Relaxed structures: F-43m YNiSb(110) on Fd-3m Ca2Nb2O7(110)

3 cells of YNiSb(110) on 1 of Ca2Nb2O7(110), with [1-1-2] along [1-10]; the film is strained by −4.7% and −4.7% in the plane and +3.3% along its normal. The learned potential PET-MAD placed the film on the substrate, for up to three pairs of terminations. DFT then relaxed up to 6 Å on each side of the interface, with the rest of the substrate held and the rest of the film rigid, and the same atoms of each slab alone.

The interface (20 Ca, 20 Nb, 30 Ni, 70 O, 30 Sb and 30 Y atoms), relaxed in r2SCAN+rVV10:
200
Lattice="7.3645 0 0 0 10.415 0 0 0 56" pbc="T T F"
O 1.492 2.868 6.843
O 5.863 2.868 6.851
Nb 7.36 3.786 7.344
Ca 3.673 4.006 7.399
O 1.39 5.416 7.613
O 5.986 5.421 7.612
O 3.684 6.147 8.801
Ca 1.875 1.319 9.052
Ca 5.483 1.318 9.055
O 3.678 2.783 9.122
O 0 7.291 9.076
O 3.681 10.117 9.112
O 0.001 3.284 9.153
Nb 1.745 6.417 9.167
Nb 5.614 6.416 9.169
O 7.363 0.307 9.321
O 2.253 7.931 10.324
O 5.115 7.932 10.326
O 1.471 5.232 10.56
O 5.891 5.231 10.561
Nb 3.682 9.238 10.705
Ca 0.001 9.172 10.863
Nb 0 3.808 11.043
Ca 3.682 3.805 11.085
O 2.259 0.065 11.38
O 5.102 0.066 11.383
O 1.462 2.675 11.356
O 5.9 2.676 11.353
O 0 0.596 12.788
Nb 1.841 1.302 12.788
Nb 5.523 1.302 12.788
O 3.682 2.008 12.788
O 0 4.612 12.788
O 3.682 5.207 12.788
Ca 1.841 6.509 12.788
Ca 5.523 6.509 12.788
O 0 7.811 12.788
O 3.682 8.407 12.788
O 2.262 0 14.208
O 5.102 0 14.208
O 1.42 2.604 14.208
O 5.945 2.604 14.208
Nb 0 3.906 14.629
Ca 3.682 3.906 14.629
Ca 0 9.113 14.629
Nb 3.682 9.113 14.629
O 1.42 5.207 15.05
O 5.945 5.207 15.05
O 2.262 7.811 15.05
O 5.102 7.811 15.05
O 0 0 16.47
Ca 1.841 1.302 16.47
Ca 5.523 1.302 16.47
O 3.682 2.604 16.47
O 0 3.2 16.47
O 3.682 5.803 16.47
Nb 1.841 6.509 16.47
Nb 5.523 6.509 16.47
O 0 7.215 16.47
O 3.682 9.819 16.47
O 1.42 5.207 17.89
O 5.945 5.207 17.89
O 2.262 7.811 17.89
O 5.102 7.811 17.89
Nb 0 3.906 18.311
Ca 3.682 3.906 18.311
Ca 0 9.113 18.311
Nb 3.682 9.113 18.311
O 2.262 0 18.733
O 5.102 0 18.733
O 1.42 2.604 18.733
O 5.945 2.604 18.733
Nb 1.808 1.226 20.129
Nb 5.452 1.283 20.098
O 3.663 2.067 20.133
O 3.679 5.258 20.131
Ca 1.893 6.641 20.082
Ca 5.486 6.615 20.088
O 3.721 8.466 20.148
O 7.347 0.634 20.155
O 7.341 4.659 20.186
O 7.36 7.85 20.166
O 5.904 2.653 21.541
O 2.288 0.051 21.551
O 5.114 0.063 21.581
O 1.439 2.642 21.628
Ca 3.67 3.806 21.805
Nb 7.354 3.799 21.919
Ca 0.01 9.197 22.032
Nb 3.736 9.231 22.225
O 1.505 5.206 22.444
O 5.851 5.258 22.439
O 2.223 7.897 22.387
O 5.169 7.922 22.612
O 0.026 0.276 23.591
Ca 5.513 1.291 23.683
Nb 1.832 6.54 23.667
Ca 1.895 1.298 23.839
O 3.744 2.794 23.809
Nb 5.645 6.451 23.8
O 7.096 3.326 23.856
O 3.659 10.028 23.853
O 0.064 7.229 24.017
O 3.703 6.326 24.219
O 1.581 5.294 25.279
Ca 3.64 4.163 25.443
O 5.891 5.351 25.494
Nb 0.269 4.023 25.556
O 1.42 2.552 25.879
O 7.139 3.94 27.384
Y 5.911 5.739 27.941
Y 1.076 2.204 28.09
Sb 5.899 0.451 28.232
Sb 1.001 7.397 28.199
Y 3.455 9.148 28.255
Ni 5.8 2.977 28.438
Sb 3.502 3.943 28.529
Ni 3.346 6.476 28.489
Ni 0.901 9.923 28.501
Sb 4.651 7.342 30.543
Sb 2.176 0.434 30.577
Ni 2.142 3.004 30.636
Sb 7.081 3.868 30.616
Ni 7.008 6.421 30.559
Y 7.113 9.096 30.609
Ni 4.581 9.896 30.587
Y 4.669 2.109 30.663
Y 2.156 5.667 30.658
Sb 5.856 0.387 32.944
Y 0.97 2.147 32.919
Ni 5.851 3 32.943
Sb 3.396 3.87 32.931
Y 5.87 5.632 32.901
Ni 3.376 6.465 32.947
Sb 0.93 7.351 32.941
Y 3.423 9.091 32.891
Ni 0.931 9.932 32.928
Sb 2.168 0.398 35.226
Y 4.649 2.153 35.227
Ni 2.157 2.994 35.227
Sb 7.078 3.869 35.226
Y 2.194 5.624 35.227
Ni 7.067 6.465 35.227
Sb 4.623 7.341 35.226
Y 7.104 9.096 35.227
Ni 4.612 9.937 35.227
Sb 5.85 0.398 37.532
Y 0.967 2.153 37.533
Ni 5.839 2.994 37.533
Sb 3.396 3.869 37.532
Y 5.877 5.624 37.533
Ni 3.384 6.465 37.533
Sb 0.941 7.341 37.532
Y 3.422 9.096 37.533
Ni 0.929 9.937 37.533
Sb 2.168 0.398 39.838
Y 4.649 2.153 39.84
Ni 2.157 2.994 39.839
Sb 7.078 3.869 39.838
Y 2.194 5.624 39.84
Ni 7.067 6.465 39.839
Sb 4.623 7.341 39.838
Y 7.104 9.096 39.84
Ni 4.612 9.937 39.839
Sb 5.85 0.398 42.144
Y 0.967 2.153 42.146
Ni 5.839 2.994 42.146
Sb 3.396 3.869 42.144
Y 5.877 5.624 42.146
Ni 3.384 6.465 42.146
Sb 0.941 7.341 42.144
Y 3.422 9.096 42.146
Ni 0.929 9.937 42.146
Sb 2.168 0.398 44.45
Y 4.649 2.153 44.452
Ni 2.157 2.994 44.452
Sb 7.078 3.869 44.45
Y 2.194 5.624 44.452
Ni 7.067 6.465 44.452
Sb 4.623 7.341 44.45
Y 7.104 9.096 44.452
Ni 4.612 9.937 44.452
Y 0.96 2.148 46.74
Y 5.87 5.62 46.74
Y 3.415 9.091 46.74
Sb 5.856 0.402 46.761
Ni 5.822 2.981 46.755
Sb 3.401 3.874 46.761
Ni 3.367 6.453 46.755
Sb 0.947 7.346 46.761
Ni 0.912 9.925 46.755
Ni 2.115 2.966 48.867
Ni 7.024 6.437 48.867
Ni 4.569 9.909 48.867
Sb 2.195 0.42 49.144
Y 4.673 2.169 49.094
Sb 7.105 3.892 49.144
Y 2.219 5.641 49.094
Sb 4.65 7.364 49.144
Y 7.128 9.112 49.094

The strained slab of F-43m YNiSb(110) alone (30 Ni, 30 Sb and 30 Y atoms), relaxed in r2SCAN+rVV10:
90
Lattice="7.3645 0 0 0 10.415 0 0 0 34.56" pbc="T T F"
Sb 5.868 0.404 6.781
Sb 3.413 3.876 6.781
Sb 0.958 7.348 6.781
Y 0.979 2.158 6.888
Y 5.889 5.63 6.888
Y 3.434 9.101 6.888
Ni 5.821 2.975 7.115
Ni 3.366 6.447 7.115
Ni 0.911 9.919 7.115
Sb 2.193 0.411 9.189
Y 4.663 2.157 9.207
Ni 2.128 2.966 9.211
Sb 7.103 3.882 9.189
Y 2.209 5.629 9.207
Ni 7.038 6.437 9.211
Sb 4.648 7.354 9.189
Y 7.118 9.1 9.207
Ni 4.583 9.909 9.211
Sb 5.856 0.396 11.516
Y 0.973 2.15 11.507
Ni 5.849 2.994 11.523
Sb 3.401 3.867 11.516
Y 5.882 5.621 11.507
Ni 3.394 6.465 11.523
Sb 0.946 7.339 11.516
Y 3.428 9.093 11.507
Ni 0.94 9.937 11.523
Sb 2.178 0.398 13.815
Y 4.659 2.153 13.816
Ni 2.167 2.994 13.816
Sb 7.088 3.87 13.815
Y 2.204 5.625 13.816
Ni 7.077 6.466 13.816
Sb 4.633 7.342 13.815
Y 7.114 9.097 13.816
Ni 4.622 9.938 13.816
Sb 5.86 0.398 16.121
Y 0.977 2.153 16.122
Ni 5.849 2.994 16.122
Sb 3.405 3.87 16.121
Y 5.887 5.625 16.122
Ni 3.394 6.466 16.122
Sb 0.951 7.342 16.121
Y 3.432 9.097 16.122
Ni 0.939 9.938 16.122
Sb 2.178 0.398 18.427
Y 4.659 2.153 18.429
Ni 2.167 2.994 18.429
Sb 7.088 3.87 18.427
Y 2.204 5.625 18.429
Ni 7.077 6.466 18.429
Sb 4.633 7.342 18.427
Y 7.114 9.097 18.429
Ni 4.622 9.938 18.429
Sb 5.86 0.398 20.733
Y 0.977 2.153 20.735
Ni 5.849 2.994 20.735
Sb 3.405 3.87 20.733
Y 5.887 5.625 20.735
Ni 3.394 6.466 20.735
Sb 0.951 7.342 20.733
Y 3.432 9.097 20.735
Ni 0.939 9.938 20.735
Sb 2.178 0.398 23.04
Y 4.659 2.153 23.041
Ni 2.167 2.994 23.041
Sb 7.088 3.87 23.04
Y 2.204 5.625 23.041
Ni 7.077 6.466 23.041
Sb 4.633 7.342 23.04
Y 7.114 9.097 23.041
Ni 4.622 9.938 23.041
Y 0.97 2.149 25.329
Ni 5.832 2.982 25.344
Y 5.88 5.62 25.329
Ni 3.377 6.454 25.344
Y 3.425 9.092 25.329
Ni 0.922 9.925 25.344
Sb 5.866 0.403 25.35
Sb 3.411 3.875 25.35
Sb 0.957 7.346 25.35
Ni 2.124 2.966 27.456
Ni 7.034 6.438 27.456
Ni 4.579 9.91 27.456
Sb 2.205 0.421 27.734
Y 4.683 2.17 27.684
Sb 7.115 3.893 27.734
Y 2.229 5.641 27.684
Sb 4.66 7.365 27.734
Y 7.138 9.113 27.684
